Relaxed structures: P-3m1 Ta2C(0001) on I4/mcm CuAl2(110)

7 cells of Ta2C(0001) on 3 of CuAl2(110), with [1-540] along [1-13]; the film is strained by +3.2% and +1.1% in the plane and −1.3% along its normal. The learned potential PET-MAD placed the film on the substrate, for up to three pairs of terminations. DFT then relaxed up to 6 Å on each side of the interface, with the rest of the substrate held and the rest of the film rigid, and the same atoms of each slab alone.

The interface (36 Al, 21 C, 18 Cu and 42 Ta atoms), relaxed in r2SCAN+rVV10:
117
Lattice="7.1868 4.2355 0 -7.1868 4.2355 0 0 0 38.4" pbc="T T F"
Al -0.003 2.121 6.593
Al -2.399 6.357 6.593
Al 2.392 6.357 6.593
Cu -5.989 4.237 7.032
Cu -3.593 4.236 7.028
Cu -1.198 4.237 7.032
Cu 1.199 4.236 7.028
Cu 3.593 4.237 7.032
Cu 5.99 4.236 7.028
Al -2.396 2.119 7.741
Al 2.395 2.119 7.741
Al 0 6.355 7.741
Al -0.001 0.754 9.134
Al -4.793 3.489 9.133
Al -0.002 3.489 9.133
Al 4.79 3.489 9.133
Al -2.397 4.99 9.134
Al 2.394 4.99 9.134
Al -2.395 2.118 10.467
Al 2.396 2.118 10.467
Al 0 6.354 10.467
Cu -5.989 4.236 11.219
Cu -3.593 4.236 11.219
Cu -1.198 4.236 11.219
Cu 1.198 4.236 11.219
Cu 3.593 4.236 11.219
Cu 5.989 4.236 11.219
Al 0 2.118 11.989
Al -2.396 6.353 11.989
Al 2.396 6.353 11.989
Al -2.41 3.481 13.325
Al 2.385 3.481 13.343
Al -4.809 5.02 13.335
Al -0.006 4.968 13.314
Al 4.788 5.008 13.335
Al -0.02 7.731 13.316
Al -0.004 2.094 14.726
Al -2.546 6.396 14.709
Al 2.462 6.358 14.703
Cu -1.229 4.234 15.44
Cu -3.605 4.296 15.427
Cu 1.175 4.147 15.467
Cu 3.536 4.243 15.46
Cu -5.969 4.259 15.451
Cu 5.958 4.257 15.463
Al 0.005 6.349 15.717
Al -2.434 2.14 16.264
Al 2.405 2.139 17.337
Al -0.23 2.999 17.542
Al -4.241 3.609 17.618
Al 1.742 5.189 17.621
Al -1.824 5.425 17.605
Al 0.14 8.338 17.646
Al 4.484 4.114 17.661
Ta -2.397 2.092 19.616
Ta 0.707 1.512 19.74
Ta 2.736 3.88 19.792
Ta -0.339 4.522 19.79
Ta -3.446 5.144 19.774
Ta 1.681 6.934 19.771
Ta -1.364 7.506 19.786
C -1.037 0.9 20.939
C 3.099 5.731 20.949
C 4.11 2.701 21.017
C 1.022 3.305 21.005
C -2.063 3.896 20.95
C -5.139 4.514 20.996
C 0.005 6.323 21.016
Ta 2.391 2.092 22.22
Ta -0.697 2.694 22.185
Ta -3.753 3.294 22.18
Ta 4.457 4.534 22.186
Ta 1.382 5.125 22.209
Ta -1.713 5.719 22.213
Ta 0.337 8.158 22.198
Ta 0.673 1.461 24.624
Ta -2.407 2.067 24.624
Ta 2.727 3.882 24.624
Ta -0.353 4.487 24.624
Ta -3.433 5.092 24.624
Ta 1.7 6.907 24.624
Ta -1.38 7.512 24.624
C -1.037 0.859 25.848
C 4.096 2.674 25.848
C 1.016 3.279 25.848
C -2.064 3.884 25.848
C -5.144 4.489 25.848
C 3.07 5.699 25.848
C -0.011 6.304 25.848
Ta 2.387 2.07 27.073
Ta -0.693 2.675 27.073
Ta -3.773 3.28 27.073
Ta 4.44 4.49 27.073
Ta 1.36 5.095 27.073
Ta -1.72 5.7 27.073
Ta 0.334 8.12 27.073
Ta 0.676 1.462 29.489
Ta -2.404 2.067 29.489
Ta 2.729 3.882 29.489
Ta -0.351 4.487 29.489
Ta -3.431 5.092 29.489
Ta 1.702 6.907 29.489
Ta -1.378 7.513 29.489
C -1.036 0.858 30.687
C 4.098 2.673 30.687
C 1.018 3.278 30.687
C -2.062 3.883 30.687
C -5.142 4.488 30.687
C 3.071 5.698 30.687
C -0.009 6.303 30.687
Ta 2.386 2.068 31.909
Ta -0.694 2.673 31.909
Ta -3.774 3.278 31.909
Ta 4.44 4.488 31.909
Ta 1.36 5.093 31.909
Ta -1.72 5.698 31.909
Ta 0.333 8.119 31.909

The strained slab of P-3m1 Ta2C(0001) alone (21 C and 42 Ta atoms), relaxed in r2SCAN+rVV10:
63
Lattice="7.1868 4.2355 0 -7.1868 4.2355 0 0 0 25.6" pbc="T T F"
Ta 0.695 1.522 6.724
Ta -2.385 2.127 6.724
Ta 2.748 3.942 6.725
Ta -0.332 4.547 6.724
Ta -3.412 5.152 6.724
Ta 1.722 6.967 6.725
Ta -1.359 7.572 6.725
C -1.023 0.922 7.906
C 4.11 2.737 7.906
C 1.03 3.342 7.906
C -2.05 3.947 7.906
C -5.13 4.552 7.906
C 3.084 5.762 7.906
C 0.003 6.367 7.906
Ta 2.391 2.132 9.138
Ta -0.689 2.737 9.138
Ta -3.769 3.342 9.138
Ta 4.444 4.552 9.138
Ta 1.364 5.157 9.138
Ta -1.716 5.762 9.138
Ta 0.338 8.182 9.138
Ta 0.682 1.503 11.576
Ta -2.398 2.108 11.576
Ta 2.736 3.923 11.576
Ta -0.344 4.528 11.576
Ta -3.424 5.133 11.576
Ta 1.709 6.949 11.576
Ta -1.371 7.554 11.576
C -1.028 0.9 12.801
C 4.105 2.715 12.801
C 1.025 3.321 12.801
C -2.055 3.926 12.801
C -5.135 4.531 12.801
C 3.078 5.741 12.801
C -0.002 6.346 12.801
Ta 2.396 2.111 14.025
Ta -0.684 2.716 14.025
Ta -3.764 3.321 14.025
Ta 4.449 4.531 14.025
Ta 1.369 5.136 14.025
Ta -1.711 5.742 14.025
Ta 0.342 8.162 14.025
Ta 0.685 1.503 16.441
Ta -2.396 2.108 16.441
Ta 2.738 3.924 16.441
Ta -0.342 4.529 16.441
Ta -3.422 5.134 16.441
Ta 1.711 6.949 16.441
Ta -1.369 7.554 16.441
C -1.027 0.899 17.64
C 4.107 2.715 17.64
C 1.027 3.32 17.64
C -2.053 3.925 17.64
C -5.133 4.53 17.64
C 3.08 5.74 17.64
C 0 6.345 17.64
Ta 2.395 2.11 18.862
Ta -0.685 2.715 18.862
Ta -3.765 3.32 18.862
Ta 4.449 4.53 18.862
Ta 1.369 5.135 18.862
Ta -1.712 5.74 18.862
Ta 0.342 8.16 18.862

The interface (36 Al, 21 C, 18 Cu and 42 Ta atoms), relaxed in r2SCAN+rVV10:
117
Lattice="7.1868 4.2355 0 -7.1868 4.2355 0 0 0 38.4" pbc="T T F"
Al -0.008 0.748 6.637
Al -4.796 3.498 6.635
Al -0.005 3.498 6.635
Al 4.786 3.497 6.635
Al -2.404 4.984 6.637
Al 2.387 4.984 6.637
Al -2.4 2.121 7.886
Al 2.391 2.121 7.886
Al -0.004 6.357 7.886
Cu -5.992 4.241 8.771
Cu -3.597 4.24 8.774
Cu -1.201 4.241 8.771
Cu 1.194 4.24 8.774
Cu 3.59 4.241 8.771
Cu 5.985 4.24 8.774
Al -0.005 2.123 9.474
Al -2.401 6.359 9.474
Al 2.39 6.359 9.474
Al -2.398 3.469 10.867
Al 2.393 3.469 10.867
Al -4.794 5.017 10.87
Al -0.003 5.017 10.87
Al 4.788 5.017 10.87
Al -0.002 7.705 10.867
Al 0 2.118 12.194
Al -2.396 6.353 12.194
Al 2.396 6.353 12.194
Cu -6.01 4.24 12.989
Cu -3.595 4.241 12.962
Cu -1.178 4.232 12.988
Cu 3.593 4.237 12.961
Cu 5.993 4.215 12.992
Cu 1.193 4.26 12.987
Al -2.392 2.111 13.64
Al 2.389 2.134 13.637
Al 0.008 6.351 13.873
Al -4.819 3.396 14.982
Al -2.365 5.082 14.974
Al 4.792 3.55 15.107
Al 2.382 4.936 15.119
Al 0.016 0.709 15.168
Al -0.021 3.568 15.198
Al -2.291 2.03 16.267
Al 2.284 2.232 16.276
Cu -3.58 4.239 16.814
Cu 3.591 4.24 17.27
Cu -5.869 4.296 17.264
Cu -1.303 4.225 17.357
Cu 6.001 4.196 17.434
Al 0.041 6.374 17.398
Cu 1.195 4.253 17.488
Al -2.667 6.28 17.505
Al 2.719 6.464 17.573
Al -0.019 2.105 17.658
Ta 2.576 2.942 19.617
Ta -3.587 4.202 19.595
Ta 4.63 5.4 19.625
Ta 0.499 0.514 19.767
Ta -0.458 3.619 19.796
Ta 1.515 5.968 19.787
Ta -1.488 6.624 19.771
C 0.878 2.352 20.948
C -2.221 2.971 20.871
C -5.274 3.566 20.923
C 2.936 4.763 20.893
C -3.24 5.991 20.925
C 5.983 4.205 20.953
C -0.164 5.395 21.015
Ta -3.907 2.369 22.127
Ta 4.28 3.578 22.129
Ta -1.895 4.777 22.149
Ta -4.937 5.389 22.134
Ta -0.857 1.762 22.151
Ta 1.238 4.16 22.166
Ta 0.187 7.21 22.184
Ta 0.515 0.521 24.577
Ta 2.569 2.941 24.577
Ta -0.512 3.546 24.577
Ta -3.592 4.152 24.577
Ta 4.622 5.362 24.577
Ta 1.542 5.967 24.577
Ta -1.538 6.572 24.577
C 0.858 2.339 25.802
C -2.222 2.944 25.802
C -5.302 3.549 25.802
C 5.991 4.154 25.802
C 2.911 4.759 25.802
C -0.169 5.364 25.802
C -3.249 5.969 25.802
Ta -0.851 1.734 27.026
Ta -3.931 2.339 27.026
Ta 4.282 3.549 27.026
Ta 1.202 4.154 27.026
Ta -1.878 4.76 27.026
Ta -4.958 5.365 27.026
Ta 0.175 7.18 27.026
Ta 0.517 0.521 29.442
Ta 2.571 2.942 29.442
Ta -0.509 3.547 29.442
Ta -3.589 4.152 29.442
Ta 4.624 5.362 29.442
Ta 1.544 5.967 29.442
Ta -1.536 6.572 29.442
C 0.859 2.338 30.64
C -2.22 2.943 30.64
C -5.301 3.548 30.64
C 5.993 4.153 30.64
C 2.913 4.758 30.64
C -0.167 5.363 30.64
C -3.247 5.968 30.64
Ta -0.852 1.733 31.862
Ta -3.932 2.338 31.862
Ta 4.281 3.548 31.862
Ta 1.201 4.153 31.862
Ta -1.879 4.758 31.862
Ta -4.959 5.363 31.862
Ta 0.175 7.178 31.862
